Relaxed structures: Fm-3m HfO2(110) on P213 RuGe(110)

2 cells of HfO2(110) on 1 of RuGe(110), with [001] along [001]; the film is strained by −3.9% and −3.9% in the plane and +3.7% along its normal. The learned potential PET-MAD placed the film on the substrate, for up to three pairs of terminations. DFT then relaxed up to 6 Å on each side of the interface, with the rest of the substrate held and the rest of the film rigid, and the same atoms of each slab alone.

The interface (28 Ge, 22 Hf, 44 O and 28 Ru atoms), relaxed in r2SCAN+rVV10:
122
Lattice="4.8428 0 0 0 6.8488 0 0 0 57.6" pbc="T T F"
Ge 1.743 0.163 6.9
Ru 4.217 0.81 7.53
Ge 0.674 2.879 7.512
Ru 3.047 3.296 8.292
Ru 0.721 5.174 8.36
Ge 3.228 5.678 8.9
Ru 1.825 0.894 9.239
Ge 4.084 1.656 9.805
Ge 1.635 3.453 10.258
Ru 4.193 4.269 10.857
Ge 0.794 6.213 10.864
Ru 3.038 6.841 11.725
Ru 0.634 1.712 11.775
Ge 3.213 2.304 12.584
Ru 1.8 4.303 12.584
Ge 4.051 5.137 13.177
Ge 1.629 0 13.704
Ru 4.222 0.834 14.297
Ge 0.792 2.832 14.297
Ru 3.042 3.424 15.131
Ru 0.621 5.137 15.175
Ru 1.8 0.878 16.009
Ge 3.213 5.729 16.009
Ge 4.051 1.712 16.601
Ge 1.629 3.424 17.129
Ru 4.222 4.258 17.721
Ge 0.792 6.257 17.721
Ru 3.042 0 18.555
Ru 0.621 1.712 18.599
Ge 3.213 2.304 19.433
Ru 1.8 4.303 19.433
Ge 4.051 5.137 20.025
Ge 1.629 0 20.553
Ru 4.222 0.834 21.145
Ge 0.792 2.832 21.145
Ru 3.042 3.424 21.979
Ru 0.621 5.137 22.023
Ru 1.8 0.878 22.858
Ge 3.213 5.729 22.858
Ge 4.051 1.712 23.45
Ge 1.629 3.424 23.977
Ru 4.222 4.258 24.57
Ge 0.792 6.257 24.57
Ru 0.632 1.717 25.428
Ru 3.061 6.846 25.371
Ge 3.215 2.328 26.294
Ru 1.78 4.298 26.277
Ge 4.05 5.119 26.901
Ge 1.637 6.83 27.312
Ru 4.271 0.855 27.94
Ge 0.804 2.872 28.166
Ru 3.067 3.433 28.832
Ru 0.642 5.214 28.876
Ru 1.869 0.806 29.572
Ge 3.172 5.654 29.676
Ge 3.946 1.732 30.198
O 0.586 1.597 31.285
Hf 1.603 3.563 31.777
O 0.508 5.355 32.027
O 2.901 5.105 32.123
Hf 1.811 0.07 32.273
O 2.803 2.012 32.469
O 0.499 3.317 33.523
Hf 4.243 5.212 33.743
O 0.533 0.338 33.901
O 2.936 6.828 34.07
Hf 3.947 1.899 34.181
O 2.99 3.74 34.392
O 0.307 5.223 35.674
Hf 1.582 0.127 35.906
O 2.769 1.804 35.912
O 0.315 1.963 35.938
Hf 1.694 3.628 35.987
O 2.717 5.375 36.199
O 0.449 0.184 37.799
O 2.812 0.184 37.799
Hf 4.052 1.896 37.799
O 0.449 3.608 37.799
O 2.812 3.608 37.799
Hf 4.052 5.32 37.799
Hf 1.63 0.184 39.647
O 0.391 1.896 39.646
O 2.87 1.896 39.647
Hf 1.63 3.608 39.647
O 0.391 5.321 39.646
O 2.87 5.32 39.647
O 0.449 0.184 41.494
O 2.812 0.184 41.493
Hf 4.052 1.896 41.494
O 0.449 3.608 41.494
O 2.812 3.608 41.493
Hf 4.052 5.32 41.494
Hf 1.63 0.184 43.341
O 0.391 1.896 43.34
O 2.87 1.896 43.341
Hf 1.63 3.608 43.341
O 0.391 5.321 43.34
O 2.87 5.32 43.341
O 0.449 0.184 45.188
O 2.812 0.184 45.188
Hf 4.052 1.896 45.188
O 0.449 3.608 45.188
O 2.812 3.608 45.188
Hf 4.052 5.32 45.188
Hf 1.633 0.183 46.971
O 0.405 1.896 47.036
O 2.885 1.896 47.04
Hf 1.633 3.608 46.971
O 0.405 5.32 47.036
O 2.885 5.321 47.04
O 0.421 0.184 48.88
O 2.803 0.183 48.875
O 0.421 3.608 48.88
O 2.803 3.607 48.875
Hf 4.039 1.895 49.041
Hf 4.039 5.319 49.041
Hf 1.618 0.184 50.519
Hf 1.618 3.608 50.519
O 0.42 1.895 50.787
O 2.829 1.895 50.775
O 0.42 5.32 50.787
O 2.829 5.319 50.775

The strained slab of Fm-3m HfO2(110) alone (22 Hf and 44 O atoms), relaxed in r2SCAN+rVV10:
66
Lattice="4.8428 0 0 0 6.8488 0 0 0 33.6" pbc="T T F"
O 1.036 1.835 7.131
O 3.086 5.258 7.671
O 0.725 5.26 7.824
Hf 1.869 0.193 7.972
Hf 1.869 3.477 7.972
O 3.244 1.835 8.085
Hf 4.278 5.259 9.352
O 0.576 0.329 9.565
O 0.576 3.342 9.565
O 2.941 3.715 9.832
O 2.942 6.804 9.832
Hf 4.011 1.835 9.918
O 0.291 5.259 11.395
Hf 1.618 0.07 11.627
O 2.772 1.835 11.573
Hf 1.618 3.6 11.627
O 0.335 1.835 11.69
O 2.728 5.26 11.845
O 0.432 0.123 13.479
O 2.795 0.123 13.478
Hf 4.034 1.835 13.479
O 0.432 3.547 13.479
O 2.795 3.548 13.478
Hf 4.034 5.26 13.479
Hf 1.613 0.123 15.326
O 0.373 1.835 15.325
O 2.853 1.835 15.326
Hf 1.613 3.547 15.326
O 0.373 5.26 15.325
O 2.853 5.26 15.326
O 0.432 0.123 17.173
O 2.795 0.123 17.172
Hf 4.034 1.835 17.173
O 0.432 3.547 17.173
O 2.795 3.548 17.172
Hf 4.034 5.26 17.173
Hf 1.613 0.123 19.02
O 0.373 1.835 19.02
O 2.853 1.835 19.02
Hf 1.613 3.547 19.02
O 0.373 5.26 19.02
O 2.853 5.26 19.02
O 0.432 0.123 20.867
O 2.795 0.123 20.867
Hf 4.034 1.835 20.867
O 0.432 3.547 20.867
O 2.795 3.548 20.867
Hf 4.034 5.26 20.867
Hf 1.615 0.123 22.65
Hf 1.615 3.547 22.65
O 0.387 1.835 22.715
O 2.868 1.835 22.72
O 0.387 5.259 22.715
O 2.868 5.26 22.72
O 0.404 0.123 24.56
O 2.786 0.122 24.554
O 0.404 3.547 24.56
O 2.786 3.546 24.554
Hf 4.022 1.834 24.72
Hf 4.022 5.259 24.72
Hf 1.601 0.123 26.198
Hf 1.601 3.547 26.198
O 0.403 1.835 26.467
O 2.812 1.834 26.454
O 0.403 5.259 26.467
O 2.812 5.259 26.454
